Relaxed crystal structures

Ge2N (P-3m1), relaxed in r2SCAN:
{"group": "P-3m1", "cell": {"a": 3.006, "c": 12.286}, "sites": [["Ge", "2c", 0, 0, 0.1081], ["Ge", "2c", 0, 0, 0.3154], ["N", "2d", "1/3", "2/3", 0.3689]]}

Ge2N (P21/c), relaxed in r2SCAN:
{"group": "P2_1/c", "cell": {"a": 4.828, "b": 4.764, "c": 10.612, "beta": 103.18}, "sites": [["Ge", "4e", 0.2871, 0.5984, 0.2466], ["Ge", "4e", 0.0602, 0.0014, 0.118], ["N", "4e", 0.3615, 0.2546, 0.177]]}

Ge2N (P-3), relaxed in r2SCAN:
{"group": "P-3", "cell": {"a": 8.122, "c": 21.469}, "sites": [["Ge", "6g", 0.1752, 0.768, 0.0349], ["N", "6g", 0.3302, 0.0306, 0.0366], ["N", "2d", "1/3", "2/3", 0.0283], ["Ge", "6g", 0.8225, 0.2289, 0.1081], ["N", "6g", 0.6608, 0.97, 0.1066], ["N", "2d", "2/3", "1/3", 0.1153], ["Ge", "6g", 0.1825, 0.7679, 0.177], ["N", "6g", 0.3172, 0.0317, 0.1781], ["N", "2d", "1/3", "2/3", 0.1602], ["Ge", "6g", 0.3302, 0.1102, 0.2615], ["Ge", "6g", 0.1154, 0.7837, 0.2897], ["Ge", "2d", "2/3", "1/3", 0.2907], ["Ge", "6g", 0.1554, 0.8136, 0.4047], ["Ge", "2d", "2/3", "1/3", 0.4048], ["Ge", "6g", 0.4919, 0.0027, 0.4433], ["Ge", "2c", 0, 0, 0.4399]]}

Ge2N (I-4), relaxed in r2SCAN:
{"group": "I-4", "cell": {"a": 4.211, "c": 136.347}, "sites": [["Ge", "2a", 0, 0, 0], ["N", "8g", 0.2469, 0.2469, 0.0084], ["Ge", "4f", 0, 0.5, 0.0164], ["Ge", "4f", 0.5, 0, 0.0164], ["N", "8g", 0.2469, 0.753, 0.0244], ["Ge", "4e", 0, 0, 0.0327], ["N", "8g", 0.2471, 0.2466, 0.0411], ["Ge", "4f", 0, 0.5, 0.0491], ["Ge", "4f", 0.5, 0, 0.0491], ["N", "8g", 0.2465, 0.7524, 0.0571], ["Ge", "4e", 0, 0, 0.0654], ["N", "8g", 0.2486, 0.2425, 0.0738], ["Ge", "4f", 0, 0.5, 0.0816], ["Ge", "4f", 0.5, 0, 0.0821], ["N", "8g", 0.2419, 0.7439, 0.0899], ["Ge", "4e", 0, 0, 0.0988], ["Ge", "4f", 0.5, 0, 0.1093], ["Ge", "4e", 0.5, 0.5, 0.1194], ["Ge", "4f", 0, 0.5, 0.1295], ["Ge", "4e", 0, 0, 0.1395], ["Ge", "4f", 0.5, 0, 0.1496], ["Ge", "4e", 0.5, 0.5, 0.1596], ["Ge", "4f", 0, 0.5, 0.1697], ["Ge", "4e", 0, 0, 0.1797], ["Ge", "4f", 0.5, 0, 0.1897], ["Ge", "4e", 0.5, 0.5, 0.1998], ["Ge", "4f", 0, 0.5, 0.2098], ["Ge", "4e", 0, 0, 0.2199], ["Ge", "4f", 0.5, 0, 0.2299], ["Ge", "4e", 0.5, 0.5, 0.24], ["Ge", "2c", 0, 0.5, 0.25]]}

Ge2N (P1), relaxed in r2SCAN:
{"group": "P1", "cell": {"a": 8.142, "b": 25.52, "c": 6.291, "alpha": 86.47, "beta": 90, "gamma": 85.21}, "sites": [["Ge", "1a", 0.74, 0.9538, 0.012], ["Ge", "1a", 0.74, 0.9538, 0.5128], ["N", "1a", 0.7126, 0.9943, 0.2523], ["N", "1a", 0.7108, 0.9937, 0.7524], ["N", "1a", 0.3082, 0.0132, 0.9943], ["N", "1a", 0.3081, 0.0132, 0.5008], ["Ge", "1a", 0.3068, 0.0502, 0.2383], ["Ge", "1a", 0.308, 0.0533, 0.7375], ["N", "1a", 0.1109, 0.0931, 0.2276], ["N", "1a", 0.1102, 0.0943, 0.7273], ["Ge", "1a", 0.0009, 0.1133, 0.9731], ["Ge", "1a", 0.001, 0.1133, 0.4719], ["N", "1a", 0.797, 0.0867, 0.9791], ["N", "1a", 0.7972, 0.0866, 0.4793], ["Ge", "1a", 0.6976, 0.0667, 0.2342], ["Ge", "1a", 0.6986, 0.0667, 0.7342], ["N", "1a", 0.4796, 0.0929, 0.2278], ["N", "1a", 0.4824, 0.0943, 0.7271], ["N", "1a", 0.1167, 0.2651, 0.1845], ["N", "1a", 0.117, 0.2649, 0.6847], ["Ge", "1a", 0.1253, 0.2262, 0.9445], ["Ge", "1a", 0.1248, 0.2264, 0.4441], ["N", "1a", 0.3222, 0.1842, 0.9549], ["N", "1a", 0.322, 0.1844, 0.4547], ["Ge", "1a", 0.4336, 0.1653, 0.2097], ["Ge", "1a", 0.4346, 0.1664, 0.7091], ["N", "1a", 0.633, 0.1959, 0.2023], ["N", "1a", 0.6336, 0.1967, 0.7012], ["Ge", "1a", 0.738, 0.2141, 0.9479], ["Ge", "1a", 0.7387, 0.2142, 0.4468], ["N", "1a", 0.9529, 0.1848, 0.9556], ["N", "1a", 0.9531, 0.1847, 0.4537], ["N", "1a", 0.7528, 0.286, 0.9297], ["N", "1a", 0.7581, 0.2863, 0.429], ["Ge", "1a", 0.7709, 0.3252, 0.1691], ["Ge", "1a", 0.7706, 0.3251, 0.6701], ["N", "1a", 0.5855, 0.3737, 0.1587], ["N", "1a", 0.5855, 0.3736, 0.6563], ["Ge", "1a", 0.4727, 0.3808, 0.9057], ["Ge", "1a", 0.4714, 0.3822, 0.4053], ["N", "1a", 0.3307, 0.3282, 0.9188], ["N", "1a", 0.3232, 0.3314, 0.418], ["Ge", "1a", 0.2051, 0.3295, 0.1671], ["Ge", "1a", 0.205, 0.3294, 0.6698], ["N", "1a", 0.3635, 0.4464, 0.8892], ["N", "1a", 0.3652, 0.4486, 0.3887], ["Ge", "1a", 0.3706, 0.488, 0.1277], ["Ge", "1a", 0.3705, 0.488, 0.63], ["Ge", "1a", 0.9652, 0.3916, 0.097], ["Ge", "1a", 0.9649, 0.3915, 0.7088], ["Ge", "1a", 0.8894, 0.4833, 0.1895], ["Ge", "1a", 0.8893, 0.4832, 0.5705], ["Ge", "1a", 0.1062, 0.5376, 0.0587], ["Ge", "1a", 0.1061, 0.5376, 0.6741], ["Ge", "1a", 0.6278, 0.5318, 0.0611], ["Ge", "1a", 0.6278, 0.5318, 0.6746], ["Ge", "1a", 0.0916, 0.6278, 0.1538], ["Ge", "1a", 0.0916, 0.6278, 0.534], ["Ge", "1a", 0.6003, 0.6247, 0.1534], ["Ge", "1a", 0.6004, 0.6246, 0.5359], ["Ge", "1a", 0.8332, 0.6727, 0.0233], ["Ge", "1a", 0.8332, 0.6726, 0.642], ["Ge", "1a", 0.3348, 0.6699, 0.0245], ["Ge", "1a", 0.3348, 0.6699, 0.6422], ["Ge", "1a", 0.813, 0.7636, 0.1192], ["Ge", "1a", 0.813, 0.7636, 0.5006], ["Ge", "1a", 0.3066, 0.7621, 0.1191], ["Ge", "1a", 0.3066, 0.7621, 0.5015], ["Ge", "1a", 0.0472, 0.8114, 0.9895], ["Ge", "1a", 0.0472, 0.8114, 0.6065], ["Ge", "1a", 0.5486, 0.8045, 0.9899], ["Ge", "1a", 0.5486, 0.8045, 0.6095], ["Ge", "1a", 0.0163, 0.9047, 0.0813], ["Ge", "1a", 0.0163, 0.9047, 0.468], ["Ge", "1a", 0.5215, 0.8944, 0.0854], ["Ge", "1a", 0.5215, 0.8944, 0.4691], ["Ge", "1a", 0.2696, 0.9429, 0.9574], ["Ge", "1a", 0.2696, 0.9429, 0.5729]]}

Ge2N (P21), relaxed in r2SCAN:
{"group": "P2_1", "cell": {"a": 5.808, "b": 5.222, "c": 21.795, "beta": 97.81}, "sites": [["Ge", "2a", 0.1155, 0.7804, 0.033], ["Ge", "2a", 0.4194, 0.2858, 0.0343], ["N", "2a", 0.1376, 0.1209, 0.0117], ["N", "2a", 0.3672, 0.6177, 0.0055], ["Ge", "2a", 0.1687, 0.6772, 0.1447], ["Ge", "2a", 0.4714, 0.3462, 0.1462], ["Ge", "2a", 0.8462, 0.5129, 0.1962], ["Ge", "2a", 0.3543, 0.0109, 0.2136], ["Ge", "2a", 0.7298, 0.8466, 0.2644], ["Ge", "2a", 0.0313, 0.1775, 0.2642], ["Ge", "2a", 0.0972, 0.28, 0.3754], ["Ge", "2a", 0.7952, 0.7865, 0.3767], ["N", "2a", 0.0785, 0.6207, 0.3965], ["N", "2a", 0.8545, 0.1158, 0.407], ["N", "2a", 0.3567, 0.1179, 0.4155], ["N", "2a", 0.5885, 0.6185, 0.4191], ["Ge", "2a", 0.3287, 0.7833, 0.4412], ["Ge", "2a", 0.6327, 0.2827, 0.4444]]}

Ge2N (P-1), relaxed in r2SCAN:
{"group": "P-1", "cell": {"a": 5.571, "b": 5.169, "c": 43.085, "alpha": 90.25, "beta": 90.05, "gamma": 90.07}, "sites": [["Ge", "2i", 0.9224, 0.0314, 0.0266], ["Ge", "2i", 0.5777, 0.5313, 0.0266], ["N", "2i", 0.8723, 0.38, 0.0347], ["N", "2i", 0.6276, 0.88, 0.0347], ["N", "2i", 0.3722, 0.3805, 0.0554], ["N", "2i", 0.1276, 0.8807, 0.0555], ["Ge", "2i", 0.4225, 0.0329, 0.0635], ["Ge", "2i", 0.0781, 0.5324, 0.0635], ["Ge", "2i", 0.9236, 0.4727, 0.1167], ["Ge", "2i", 0.5775, 0.9729, 0.1167], ["N", "2i", 0.8724, 0.1247, 0.1249], ["N", "2i", 0.6279, 0.6241, 0.1242], ["N", "2i", 0.3727, 0.1245, 0.1458], ["N", "2i", 0.1284, 0.6247, 0.1458], ["Ge", "2i", 0.4248, 0.4742, 0.1534], ["Ge", "2i", 0.077, 0.9737, 0.1538], ["Ge", "2i", 0.9182, 0.0306, 0.2074], ["Ge", "2i", 0.5819, 0.5316, 0.2065], ["N", "2i", 0.8719, 0.3783, 0.216], ["N", "2i", 0.6252, 0.878, 0.2162], ["N", "2i", 0.3711, 0.3753, 0.233], ["N", "2i", 0.1212, 0.8766, 0.2358], ["Ge", "2i", 0.4149, 0.0325, 0.2438], ["Ge", "2i", 0.0842, 0.5281, 0.2441], ["Ge", "2i", 0.0868, 0.4026, 0.2993], ["Ge", "2i", 0.4086, 0.0769, 0.3002], ["Ge", "2i", 0.7477, 0.2456, 0.3292], ["Ge", "2i", 0.2472, 0.7394, 0.3324], ["Ge", "2i", 0.5835, 0.5823, 0.3631], ["Ge", "2i", 0.914, 0.9098, 0.3629], ["Ge", "2i", 0.0825, 0.0856, 0.4114], ["Ge", "2i", 0.4165, 0.4077, 0.4115], ["Ge", "2i", 0.7498, 0.2477, 0.4429], ["Ge", "2i", 0.2495, 0.748, 0.4444], ["Ge", "2i", 0.9161, 0.5876, 0.4758], ["Ge", "2i", 0.5835, 0.9104, 0.4758]]}

Ge2N (Cc), relaxed in r2SCAN:
{"group": "Cc", "cell": {"a": 5.254, "b": 73.265, "c": 5.474, "beta": 90.08}, "sites": [["Ge", "4a", 0, 0.0104, 0], ["Ge", "4a", 0, 0.4895, 0.1527], ["Ge", "4a", 0.0884, 0.1694, 0.663], ["Ge", "4a", 0.0911, 0.2358, 0.9931], ["Ge", "4a", 0.0913, 0.302, 0.6619], ["Ge", "4a", 0.0941, 0.368, 0.9916], ["Ge", "4a", 0.2218, 0.0442, 0.3207], ["Ge", "4a", 0.2216, 0.4558, 0.8297], ["Ge", "4a", 0.2514, 0.3499, 0.3291], ["Ge", "4a", 0.2536, 0.2171, 0.3279], ["Ge", "4a", 0.2538, 0.2834, 0.3275], ["Ge", "4a", 0.2584, 0.1511, 0.3298], ["Ge", "4a", 0.4163, 0.1696, 0.9935], ["Ge", "4a", 0.4163, 0.2358, 0.6625], ["Ge", "4a", 0.4162, 0.3021, 0.9935], ["Ge", "4a", 0.419, 0.3674, 0.6666], ["Ge", "4a", 0.4523, 0.0777, 0.9955], ["Ge", "4a", 0.453, 0.4218, 0.1517], ["Ge", "4a", 0.457, 0.4006, 0.657], ["Ge", "4a", 0.4614, 0.0995, 0.4913], ["N", "4a", 0.1051, 0.4181, 0.1965], ["N", "4a", 0.1058, 0.0821, 0.9521], ["N", "4a", 0.1131, 0.406, 0.6958], ["N", "4a", 0.114, 0.0953, 0.4567], ["N", "4a", 0.3481, 0.0072, 0.9539], ["N", "4a", 0.3482, 0.4927, 0.1982], ["N", "4a", 0.4693, 0.0326, 0.5021], ["N", "4a", 0.4685, 0.4677, 0.6526], ["N", "4a", 0.4737, 0.0554, 0.1431], ["N", "4a", 0.4754, 0.4439, 0]]}

Ge2N (P-1), relaxed in r2SCAN:
{"group": "P-1", "cell": {"a": 5.589, "b": 5.3, "c": 41.783, "alpha": 87.38, "beta": 88.03, "gamma": 89.68}, "sites": [["Ge", "2i", 0.9139, 0.0191, 0.0274], ["Ge", "2i", 0.5725, 0.5195, 0.0274], ["N", "2i", 0.8637, 0.3606, 0.035], ["N", "2i", 0.6194, 0.8607, 0.0348], ["N", "2i", 0.3568, 0.3576, 0.0572], ["N", "2i", 0.1148, 0.8576, 0.0573], ["Ge", "2i", 0.4068, 0.0104, 0.0637], ["Ge", "2i", 0.0609, 0.5107, 0.0639], ["N", "2i", 0.5496, 0.9765, 0.1023], ["N", "2i", 0.8999, 0.4762, 0.1026], ["Ge", "2i", 0.7122, 0.223, 0.1222], ["Ge", "2i", 0.7238, 0.7226, 0.1227], ["N", "2i", 0.8874, 0.9695, 0.1427], ["N", "2i", 0.5323, 0.4692, 0.1416], ["Ge", "2i", 0.032, 0.9398, 0.1814], ["Ge", "2i", 0.3721, 0.4391, 0.1805], ["N", "2i", 0.0771, 0.5918, 0.1882], ["N", "2i", 0.3237, 0.0924, 0.1885], ["N", "2i", 0.5699, 0.593, 0.2079], ["N", "2i", 0.8236, 0.0932, 0.2101], ["Ge", "2i", 0.5289, 0.9315, 0.2176], ["Ge", "2i", 0.8572, 0.4354, 0.2178], ["Ge", "2i", 0.5167, 0.8754, 0.2759], ["Ge", "2i", 0.8471, 0.5428, 0.2749], ["Ge", "2i", 0.1747, 0.6927, 0.306], ["Ge", "2i", 0.6751, 0.1985, 0.3081], ["Ge", "2i", 0.3992, 0.4196, 0.3428], ["Ge", "2i", 0.9304, 0.943, 0.3423], ["Ge", "2i", 0.6567, 0.671, 0.3751], ["Ge", "2i", 0.1547, 0.1665, 0.3798], ["Ge", "2i", 0.8894, 0.4126, 0.4124], ["Ge", "2i", 0.4049, 0.9003, 0.4125], ["Ge", "2i", 0.1396, 0.6424, 0.4472], ["Ge", "2i", 0.637, 0.1453, 0.4476], ["Ge", "2i", 0.8824, 0.8837, 0.4821], ["Ge", "2i", 0.3764, 0.379, 0.483]]}

Ge2N (Pm), relaxed in r2SCAN:
{"group": "Pm", "cell": {"a": 8.143, "b": 6.309, "c": 21.322, "beta": 89.94}, "sites": [["Ge", "2c", 0.315, 0.3097, 0.058], ["N", "2c", 0.1286, 0.2526, 0.1057], ["Ge", "1a", 0.0297, 0, 0.1293], ["Ge", "1b", 0.0216, 0.5, 0.1308], ["N", "1a", 0.8155, 0, 0.1013], ["N", "1b", 0.8125, 0.5, 0.0989], ["Ge", "2c", 0.7149, 0.2481, 0.0711], ["N", "2c", 0.5039, 0.2414, 0.103], ["N", "2c", 0.1902, 0.2504, 0.3087], ["Ge", "1a", 0.1865, 0, 0.2629], ["Ge", "1b", 0.1858, 0.5, 0.2627], ["N", "1a", 0.3705, 0, 0.212], ["N", "1b", 0.3691, 0.5, 0.2105], ["Ge", "2c", 0.4782, 0.2489, 0.1897], ["N", "2c", 0.6824, 0.2503, 0.2285], ["Ge", "1a", 0.7932, 0, 0.2489], ["Ge", "1b", 0.7911, 0.5, 0.2502], ["N", "1a", 0.0017, 0, 0.2146], ["N", "1b", -0.0015, 0.5, 0.2157], ["N", "1a", 0.8262, 0, 0.3348], ["N", "1b", 0.8299, 0.5, 0.336], ["Ge", "2c", 0.8539, 0.2491, 0.3816], ["N", "2c", 0.6828, 0.2509, 0.4402], ["Ge", "1a", 0.5715, 0, 0.4485], ["Ge", "1b", 0.5711, 0.5, 0.4501], ["N", "1a", 0.4181, 0, 0.385], ["N", "1b", 0.4113, 0.5, 0.389], ["Ge", "2c", 0.2932, 0.2488, 0.3857], ["N", "1a", 0.4778, 0, 0.5265], ["N", "1b", 0.4809, 0.5, 0.5291], ["Ge", "2c", 0.4973, 0.2488, 0.576], ["Ge", "2c", 0.0687, 0.1935, 0.4591], ["Ge", "2c", 0.0178, 0.31, 0.5677], ["Ge", "2c", 0.2438, 0.1922, 0.6348], ["Ge", "2c", 0.7703, 0.1927, 0.6252], ["Ge", "2c", 0.2513, 0.3099, 0.7427], ["Ge", "2c", 0.7691, 0.3093, 0.7352], ["Ge", "2c", 0.0048, 0.1911, 0.7986], ["Ge", "2c", 0.514, 0.1904, 0.7856], ["Ge", "2c", 0.0047, 0.3095, 0.9087], ["Ge", "2c", 0.5125, 0.31, 0.8935], ["Ge", "2c", 0.2715, 0.1889, 0.9507], ["Ge", "2c", 0.7438, 0.1922, 0.9567]]}

Ge2N (P21/c), relaxed in r2SCAN:
{"group": "P2_1/c", "cell": {"a": 5.516, "b": 5.163, "c": 43.094, "beta": 90.47}, "sites": [["Ge", "4e", 0.071, 0.0299, 0.4358], ["Ge", "4e", 0.074, 0.03, 0.2315], ["Ge", "4e", 0.079, 0.0326, 0.0268], ["Ge", "4e", 0.0819, 0.1006, 0.8201], ["Ge", "4e", 0.0848, 0.0997, 0.6157], ["Ge", "4e", 0.2482, 0.7347, 0.3533], ["Ge", "4e", 0.2517, 0.7361, 0.1487], ["Ge", "4e", 0.4079, 0.0739, 0.3209], ["Ge", "4e", 0.4113, 0.0743, 0.1161], ["Ge", "4e", 0.4202, 0.5328, 0.436], ["Ge", "4e", 0.4232, 0.5331, 0.2309], ["Ge", "4e", 0.4246, 0.5326, 0.0264], ["N", "4e", 0.118, 0.1166, 0.9427], ["N", "4e", 0.1195, 0.1141, 0.7372], ["N", "4e", 0.1263, 0.1164, 0.534], ["N", "4e", 0.37, 0.617, 0.9444], ["N", "4e", 0.3748, 0.6164, 0.7395], ["N", "4e", 0.3786, 0.6179, 0.5343]]}
